Relaxed surfaces of DyPaO4 (Fd-3m)

Miller indices refer to the conventional cell with roughly a = 10.8 Å. A slab's termination, or an adsorbate's site, needn't be the most stable one. Unless it was free, the lattice is the bulk crystal's, which may come from another functional.

A (110) slab (12 Dy, 48 O and 12 Pa atoms), relaxed in r2SCAN:
72
Lattice="7.6037 0 0 0 10.7532 0 0 0 26.9055" pbc="T T F"
O 3.981 7.089 7.729
O 7.425 7.089 7.729
Pa 5.703 8.278 7.903
O 3.87 9.76 7.873
O 7.536 9.76 7.873
Dy 1.901 8.286 8.054
O 5.703 1.413 9.545
O 1.901 1.499 9.477
Pa 0.013 0.273 9.654
Pa 3.789 0.273 9.654
O 5.703 4.476 9.745
O 1.901 7.042 9.707
O 5.703 7.16 9.737
O 5.703 9.644 9.678
O 1.901 9.739 9.73
O 1.901 4.307 9.765
Dy 3.829 5.672 9.751
Dy 7.576 5.672 9.751
O 0.083 1.628 11.386
O 3.719 1.628 11.386
Pa 1.901 3.022 11.424
Dy 5.703 3.001 11.451
O 3.892 9.725 11.479
O 7.514 9.725 11.479
O 3.878 7.007 11.642
O 7.528 7.007 11.642
Dy 1.901 8.377 11.639
Pa 5.703 8.38 11.602
O 0.057 4.3 11.659
O 3.745 4.3 11.659
Dy 0.008 0.382 13.453
Dy 3.794 0.382 13.453
O 5.703 1.66 13.453
O 1.901 1.809 13.453
O 1.901 4.365 13.453
O 5.703 4.467 13.453
Pa 0.005 5.632 13.453
Pa 3.797 5.632 13.453
O 1.901 6.908 13.453
O 5.703 7.039 13.453
O 5.703 9.614 13.453
O 1.901 9.737 13.453
O 0.057 4.3 15.247
O 3.745 4.3 15.247
O 3.878 7.007 15.263
O 7.528 7.007 15.263
Dy 1.901 8.377 15.267
Pa 5.703 8.38 15.303
O 3.892 9.725 15.426
O 7.514 9.725 15.426
O 0.083 1.628 15.519
O 3.719 1.628 15.519
Pa 1.901 3.022 15.481
Dy 5.703 3.001 15.455
O 1.901 4.307 17.14
O 5.703 4.476 17.161
Dy 3.829 5.672 17.155
Dy 7.576 5.672 17.155
O 1.901 7.042 17.199
O 5.703 7.16 17.169
O 5.703 9.644 17.228
O 1.901 9.739 17.176
Pa 0.013 0.273 17.251
Pa 3.789 0.273 17.251
O 5.703 1.413 17.36
O 1.901 1.499 17.428
Dy 1.901 8.286 18.852
Pa 5.703 8.278 19.002
O 3.87 9.76 19.033
O 7.536 9.76 19.033
O 3.981 7.089 19.176
O 7.425 7.089 19.176

A (110) slab (12 Dy, 48 O and 12 Pa atoms), relaxed in r2SCAN with the first 24 atoms held:
72
Lattice="7.6037 0 0 0 10.7532 0 0 0 25.0924" pbc="T T F"
Pa 1.901 2.688 11.64
Dy 5.703 2.688 11.64
O 0.088 4.032 11.552
O 3.714 4.032 11.552
O 3.89 6.721 11.552
O 7.516 6.721 11.552
Dy 1.901 8.065 11.64
Pa 5.703 8.065 11.64
O 0.088 1.344 11.727
O 3.714 1.344 11.727
O 3.89 9.409 11.727
O 7.516 9.409 11.727
Pa 0 0 13.541
Pa 3.802 0 13.541
O 5.703 1.22 13.541
O 1.901 1.344 13.541
O 1.901 3.908 13.541
O 5.703 4.032 13.541
Dy 0 5.377 13.541
Dy 3.802 5.377 13.541
O 1.901 6.721 13.541
O 5.703 6.845 13.541
O 5.703 9.409 13.541
O 1.901 9.533 13.541
O 0.185 1.429 7.752
O 3.617 1.429 7.752
O 3.987 9.324 7.752
O 7.418 9.324 7.752
Pa 1.901 2.618 7.929
O 0.074 3.989 7.934
O 3.728 3.989 7.934
O 3.876 6.764 7.934
O 7.529 6.764 7.934
Pa 5.703 8.135 7.929
Dy 5.703 2.639 8.071
Dy 1.901 8.115 8.071
Dy 0 0 9.628
Dy 3.802 0 9.628
O 5.703 1.332 9.719
O 1.901 4.031 9.719
O 5.703 4.114 9.737
Pa 0 5.377 9.662
Pa 3.802 5.377 9.662
O 1.901 6.64 9.737
O 5.703 6.722 9.719
O 1.901 9.421 9.719
O 1.901 1.433 9.766
O 5.703 9.32 9.766
O 0.053 1.358 15.33
O 3.748 1.358 15.33
O 3.855 9.395 15.33
O 7.55 9.395 15.33
Dy 5.703 2.642 15.52
Pa 1.901 2.653 15.535
Dy 1.901 8.111 15.52
Pa 5.703 8.101 15.535
O 0.057 4.065 15.582
O 3.745 4.065 15.582
O 3.859 6.688 15.582
O 7.546 6.688 15.582
Dy 0 0 17.12
Dy 3.802 0 17.12
O 1.901 1.455 17.199
Pa 0 5.377 17.234
Pa 3.802 5.377 17.234
O 5.703 9.298 17.199
O 5.703 1.228 17.255
O 1.901 9.526 17.255
O 1.901 4.126 17.428
O 5.703 4.185 17.401
O 1.901 6.569 17.401
O 5.703 6.628 17.428

A (111) slab (8 Dy, 32 O and 8 Pa atoms), relaxed in r2SCAN with the first 24 atoms held:
48
Lattice="7.6037 0 0 -3.8018 6.585 0 0 0 26.4363" pbc="T T F"
O 5.703 1.097 10.926
O 1.901 0.996 10.998
O -0.088 4.441 10.998
O 3.89 4.441 10.998
Pa 0 0 11.702
Pa 3.802 0 11.702
Pa -1.901 3.292 11.702
Dy 1.901 3.292 11.702
O -0.088 2.144 12.406
O 3.89 2.144 12.406
O 1.901 5.589 12.406
O -1.901 5.487 12.478
O 1.901 3.292 14.03
O -1.901 3.394 13.958
O -3.714 6.534 13.958
O -0.088 6.534 13.958
Dy 0 2.195 14.806
Dy 3.802 2.195 14.806
Pa -1.901 5.487 14.806
Dy 1.901 5.487 14.806
O 5.703 1.097 15.582
O 1.901 0.996 15.654
O -0.088 4.441 15.654
O 3.89 4.441 15.654
O -0.146 2.111 7.834
O 3.948 2.111 7.834
O 1.901 5.656 7.834
O -1.901 5.487 7.963
Pa 5.703 1.097 8.517
Dy 1.901 1.104 8.647
Dy 0.006 4.387 8.647
Dy 3.796 4.387 8.647
O 1.901 3.292 9.453
O 3.853 0.029 9.554
O 7.553 0.029 9.554
O 5.703 3.234 9.554
O 0.088 2.246 17.2
O 3.713 2.246 17.2
O 1.901 5.385 17.2
O -1.901 5.487 17.154
Dy 5.703 1.097 17.719
Pa 1.901 1.1 17.859
Pa 0.002 4.389 17.859
Pa 3.8 4.389 17.859
O -1.901 3.403 18.613
O -3.706 6.53 18.613
O -0.096 6.53 18.613
O 1.901 3.292 18.748

A (331) slab (20 Dy, 80 O and 20 Pa atoms), relaxed in r2SCAN with the first 55 atoms held:
120
Lattice="7.6037 0 0 3.8018 16.5719 0 0 0 29.685" pbc="T T F"
O 9.505 15.264 11.982
O 3.89 6.998 12.067
O 7.516 6.998 12.067
O 5.703 12.647 12.599
O 9.505 12.768 12.57
O 3.714 4.381 12.684
O 7.691 4.381 12.684
Pa 1.901 3.053 12.907
Dy 5.703 3.053 12.907
Dy 3.802 11.339 12.907
Dy 7.604 11.339 12.907
O 3.714 1.724 13.13
O 7.691 1.724 13.13
O 5.703 9.91 13.244
O 9.505 10.03 13.215
O 3.714 15.68 13.747
O 7.691 15.68 13.747
O 5.703 7.414 13.832
O 1.901 7.293 13.86
Pa 3.802 6.105 14.14
Pa 7.604 6.105 14.14
Dy 5.703 14.391 14.14
Pa 9.505 14.391 14.14
O 1.901 4.797 14.449
O 5.703 4.918 14.42
O 3.714 13.103 14.534
O 7.691 13.103 14.534
O 1.901 2.301 15.037
O 5.703 2.181 15.065
O 3.89 10.487 15.151
O 7.516 10.487 15.151
Dy 3.802 0.872 15.374
Dy 7.604 0.872 15.374
Pa 5.703 9.158 15.374
Dy 9.505 9.158 15.374
O 3.89 7.83 15.597
O 7.516 7.83 15.597
O 9.505 16.015 15.711
O 5.703 16.136 15.682
O 3.714 5.213 16.214
O 7.691 5.213 16.214
O 5.703 13.398 16.327
O 9.505 13.519 16.299
Pa 1.901 3.925 16.607
Dy 5.703 3.925 16.607
Pa 3.802 12.211 16.607
Pa 7.604 12.211 16.607
O 5.703 10.903 16.916
O 9.505 11.023 16.887
O 3.714 2.637 17.001
O 7.691 2.637 17.001
O 1.901 8.286 17.532
O 5.703 8.407 17.504
O 3.89 0.02 17.618
O 7.516 0.02 17.618
O 3.85 9.003 7.773
O 7.555 9.003 7.773
O 3.969 6.34 8.13
O 7.436 6.34 8.13
Pa 5.703 7.47 8.122
Dy 1.901 7.523 8.27
O 9.505 11.908 8.845
O 5.703 11.729 8.921
Pa 3.8 10.538 9.245
Pa 7.605 10.538 9.245
O 5.703 9.227 9.54
O 9.505 9.369 9.567
O 1.901 6.653 10.139
O 5.703 6.766 10.132
O 3.696 14.852 10.206
O 7.709 14.852 10.206
Pa 9.505 13.554 10.479
Dy 3.799 5.224 10.577
Dy 7.607 5.224 10.577
Dy 5.703 13.487 10.618
O 3.712 12.219 10.699
O 7.694 12.219 10.699
O 5.703 4.137 10.809
O 1.901 3.941 10.881
O 1.901 1.127 11.283
O 3.887 9.619 11.269
O 7.519 9.619 11.269
O 5.703 1.091 11.369
Pa 0.016 0.006 11.728
Pa 3.786 0.006 11.728
Pa 5.703 8.306 11.733
Dy 9.505 8.322 11.776
O 5.703 15.316 12.001
Dy 3.814 6.976 17.841
Dy 7.591 6.976 17.841
Dy 5.703 15.222 17.806
Pa 9.505 15.238 17.843
O 1.901 5.512 18.017
O 5.703 5.746 17.986
O 3.726 13.94 18.057
O 7.679 13.94 18.057
O 3.857 11.344 18.602
O 7.549 11.344 18.602
O 5.703 2.79 18.878
O 1.901 2.873 18.954
Dy 9.505 9.982 19.04
Pa 3.783 1.7 19.076
Pa 7.623 1.7 19.076
Pa 5.703 9.935 19.165
O 1.901 0.39 19.306
O 5.703 0.313 19.383
O 3.936 8.771 19.474
O 7.47 8.771 19.474
O 9.505 14.428 19.901
O 5.703 14.31 19.951
Dy 3.785 12.92 20.234
Dy 7.62 12.92 20.234
O 9.505 11.765 20.523
O 5.703 11.565 20.588
O 3.867 0.871 21.082
O 7.538 0.871 21.082
Dy 5.703 15.928 21.265
Pa 9.505 15.966 21.425
O 3.626 14.88 21.868
O 7.78 14.88 21.868
